Relaxed surfaces of CaAl2O4 (Fd-3m)

Miller indices refer to the conventional cell with roughly a = 8.5 Å. A slab's termination, or an adsorbate's site, needn't be the most stable one. Unless it was free, the lattice is the bulk crystal's, which may come from another functional.

A (100) slab (24 Al, 12 Ca and 48 O atoms), relaxed in r2SCAN with the first 30 atoms held:
84
Lattice="5.9715 0 0 0 11.943 0 0 0 27.6875" pbc="T T F"
Ca 2.986 1.493 11.733
Ca 2.986 7.464 11.733
O 0 3.229 12.616
O 0 5.728 12.616
O 0 9.201 12.616
O 0 11.699 12.616
Al 1.493 4.479 12.788
Al 4.479 4.479 12.788
Al 1.493 10.45 12.788
Al 4.479 10.45 12.788
O 2.986 3.229 12.96
O 2.986 5.728 12.96
O 2.986 9.201 12.96
O 2.986 11.699 12.96
Ca 0 1.493 13.844
Ca 0 7.464 13.844
O 1.736 4.479 14.727
O 4.235 4.479 14.727
O 1.736 10.45 14.727
O 4.235 10.45 14.727
Al 2.986 0 14.899
Al 2.986 2.986 14.899
Al 2.986 5.972 14.899
Al 2.986 8.957 14.899
O 1.736 1.493 15.072
O 4.235 1.493 15.072
O 1.736 7.464 15.072
O 4.235 7.464 15.072
Ca 0 4.479 15.955
Ca 0 10.45 15.955
Ca 0.392 10.45 7.566
O 1.901 0.031 7.949
O 1.902 8.926 7.948
O 3.138 2.396 8.568
O 3.138 6.561 8.569
Al 1.588 1.53 8.709
O 0.153 2.672 8.674
O 0.153 6.286 8.674
Al 1.587 7.428 8.709
O 5.133 8.989 8.806
O 5.132 11.912 8.805
Al 4.678 1.641 8.877
Al 4.678 7.317 8.877
Ca 3.158 10.45 9.12
Ca 3.007 4.479 9.289
O 1.235 1.347 10.486
O 1.235 7.61 10.486
O 4.827 1.616 10.684
Al 0.056 3.037 10.717
Al 0.057 5.92 10.717
O 4.827 7.342 10.684
Al 5.879 9.053 10.691
O 1.184 10.45 10.682
Al 5.879 11.847 10.691
O 1.35 4.479 10.824
O 4.736 4.479 10.755
O 4.552 10.45 10.956
O 2.986 0.193 16.832
O 2.986 8.764 16.832
O 2.986 2.731 16.938
O 2.986 6.227 16.938
Al 1.526 1.47 16.965
Al 4.446 1.469 16.965
Al 1.526 7.488 16.965
Al 4.446 7.488 16.965
O 0.001 0.273 17.129
O 0 2.682 17.059
O 0 6.275 17.059
O 0.001 8.685 17.129
Ca 2.982 10.45 18.262
Al 0.001 3.017 18.837
Al 0.001 5.941 18.837
Al 5.97 9.019 18.946
Al 5.97 11.88 18.945
O 1.252 1.537 18.987
O 4.72 1.536 18.987
O 1.251 7.42 18.987
O 4.72 7.421 18.987
Ca 2.986 2.917 19.218
O 1.22 4.479 19.167
O 4.752 4.479 19.168
Ca 2.986 6.04 19.217
O 4.822 10.45 19.243
O 1.145 10.45 19.252

A (100) slab (24 Al, 12 Ca and 48 O atoms), relaxed in r2SCAN:
84
Lattice="8.445 0 0 0 8.445 0 0 0 27.6875" pbc="T T F"
Ca 1.489 7.755 7.505
O 7.105 1.381 7.695
O 3.61 7.642 7.877
O 1.652 1.373 8.143
O 5.998 6.676 8.416
Al 0.083 1.965 8.546
Al 6.612 8.365 8.544
O 3.889 4.446 8.712
Al 4.295 6.268 8.661
O 0.55 3.673 8.763
Al 2.121 4.4 9.016
O 1.724 6.08 8.983
O 8.219 7.865 9.053
Ca 3.504 0.983 9.222
Ca 7.692 5.482 9.268
O 5.742 0.573 9.959
O 8.043 1.657 10.374
O 4.044 6.22 10.518
Al 6.182 2.186 10.696
O 6.261 4.075 10.658
Al 4.285 4.267 10.707
Al 0.271 8.316 10.71
O 4.26 2.423 10.832
O 2.375 4.441 10.834
Al 2.107 6.372 10.808
O 2.094 8.326 10.846
O 0.159 6.426 11.069
Ca 0.924 2.994 11.577
Ca 5.447 7.501 11.573
O 6.185 2.263 12.515
O 4.564 4.125 12.591
O 0.183 8.397 12.586
Al 4.238 2.17 12.75
Al 6.403 4.275 12.745
O 1.981 6.632 12.715
Al 2.221 0.062 12.801
O 4.166 0.202 12.937
O 2.341 2.006 12.945
O 8.323 4.342 12.948
O 6.531 6.185 12.949
Al 0.026 6.356 12.86
Ca 3.205 5.248 13.754
Ca 7.342 1.107 13.906
O 2.367 0.196 14.727
O 4.167 2.021 14.696
O 6.489 4.371 14.681
O 8.327 6.164 14.724
Al 0.011 4.206 14.817
Al 4.303 0.072 14.88
Al 2.2 2.094 14.871
Al 6.385 6.281 14.879
O 0.316 2.258 14.966
O 6.248 8.125 15.029
O 2.029 4.073 15.106
O 4.345 6.527 15.092
Ca 1.226 7.304 16.027
Ca 5.182 3.378 16.123
O 0.071 4.075 16.612
O 4.546 0.003 16.792
O 6.577 1.852 16.807
O 2.004 2.171 16.839
Al 0.057 2.129 16.856
Al 4.285 6.527 16.917
Al 6.394 8.396 16.926
Al 1.972 3.989 16.969
O 6.172 6.423 16.959
O 8.347 0.185 17.134
O 3.752 4.668 17.265
O 2.682 6.972 17.682
Ca 3.127 0.758 18.433
Ca 7.598 5.02 18.395
Al 6.518 2.112 18.623
O 1.531 4.488 18.624
O 8.197 2.499 18.69
O 5.78 3.691 18.816
O 6.561 0.346 18.93
Al 8.396 8.402 18.99
Al 4.08 4.181 19.089
Al 2.04 6.104 19.109
O 0.347 6.701 19.265
O 3.5 2.615 19.527
O 1.339 0.632 19.766
O 3.518 5.615 19.936
Ca 1.434 2.753 20.153

A (100) slab (12 Al, 6 Ca and 24 O atoms), relaxed in r2SCAN with the first 14 atoms held:
42
Lattice="5.9715 0 0 0 5.9715 0 0 0 26.8041" pbc="T T F"
Ca 4.479 2.986 11.733
O 0.244 0 12.616
O 2.742 0 12.616
Al 1.493 1.493 12.788
Al 1.493 4.479 12.788
O 0.244 2.986 12.96
O 2.742 2.986 12.96
Ca 4.479 0 13.844
O 1.493 1.736 14.727
O 1.493 4.235 14.727
Al 0 2.986 14.899
Al 2.986 2.986 14.899
O 4.479 1.736 15.072
O 4.479 4.235 15.072
Ca 1.919 0.714 7.26
O 3.824 5.692 7.813
O 3.198 2.443 8.113
O 5.585 2.912 8.383
Al 4.215 4.031 8.442
Al 4.703 1.254 8.559
O 0.322 0.335 8.773
Ca 1.524 3.083 9.47
O 3.819 4.425 10.145
O 4.471 0.979 10.442
Al 0.234 0.181 10.641
O 1.356 4.741 10.841
Al 2.948 5.889 10.836
O 1.638 1.354 10.859
Ca 1.49 0.001 16.015
O 3.17 2.985 16.826
O 5.786 2.985 16.826
Al 4.477 1.543 17.056
Al 4.477 4.428 17.056
O 3.279 5.97 17.059
O 5.674 5.97 17.06
Ca 1.493 2.987 18.38
Al 3.04 0 18.894
Al 5.913 0 18.895
O 4.476 1.256 18.924
O 4.476 4.714 18.925
O 1.491 1.067 19.163
O 1.491 4.905 19.173

A (311) slab (20 Al, 10 Ca and 40 O atoms), relaxed in r2SCAN with the first 26 atoms held:
70
Lattice="5.9715 0 0 -2.9858 9.9026 0 0 0 27.7513" pbc="T T F"
O 4.479 3.757 11.537
O 0.244 8.929 11.641
O 2.742 8.929 11.641
Al 4.479 0.45 12.122
O -0.244 1.874 12.603
O 3.229 1.874 12.603
O 1.493 7.046 12.706
O -1.493 6.899 13.018
Ca 1.493 4.951 13.077
Al 4.479 3.151 13.395
Al 0 8.102 13.395
Al 2.986 8.102 13.395
Ca 1.493 1.35 13.713
O 1.493 9.306 13.772
O -1.493 9.159 14.083
O -0.244 4.428 14.187
O 3.229 4.428 14.187
Al -1.493 5.852 14.668
O -0.244 7.275 15.149
O 3.229 7.275 15.149
O 4.479 2.544 15.253
Ca 4.479 0.45 15.623
O 1.493 2.397 15.564
Al 0 3.601 15.941
Al 2.986 3.601 15.941
Al -1.493 8.552 15.941
O 2.998 1.949 7.518
Ca 4.304 3.933 7.58
O -1.379 6.08 7.854
O 1.611 5.87 7.967
Ca 4.673 0.691 8.156
O 1.625 8.345 8.209
O 0.063 2.68 8.282
Al 0.087 7.186 8.289
Al 3.125 7.174 8.32
O -1.414 8.399 8.458
Al 1.761 2.506 8.569
O 2.823 3.801 9.39
Al 1.682 5.28 9.651
O 0.384 6.748 10.037
O 2.841 6.639 10.157
O 1.588 1.788 10.302
O 4.545 1.423 10.393
Ca -1.47 9.397 10.375
Al 3.198 2.62 10.861
Al -0.025 2.672 10.928
O 0.898 4.269 10.951
Al 1.54 7.715 11.036
Ca -1.269 5.847 11.1
O 2.503 0.155 16.34
O 4.465 4.799 16.396
Ca 1.416 6.988 16.519
O 1.501 4.678 16.574
O 3.042 9.398 16.758
Al 1.575 1.345 17.235
O -0.697 7.843 17.559
O 0.229 2.587 17.709
O 2.774 2.709 17.742
Al 1.468 3.983 18.294
Ca -1.652 6.027 18.462
Al 2.811 9.168 18.493
O 2.411 7.431 18.652
O 1.365 0.129 18.933
O 4.275 0.082 18.93
Al -0.173 8.877 18.929
Ca 4.471 2.383 19.077
O 0.16 4.944 19.068
O 2.554 4.911 19.441
Al 1.29 6.29 19.577
O 0.128 7.525 20.061
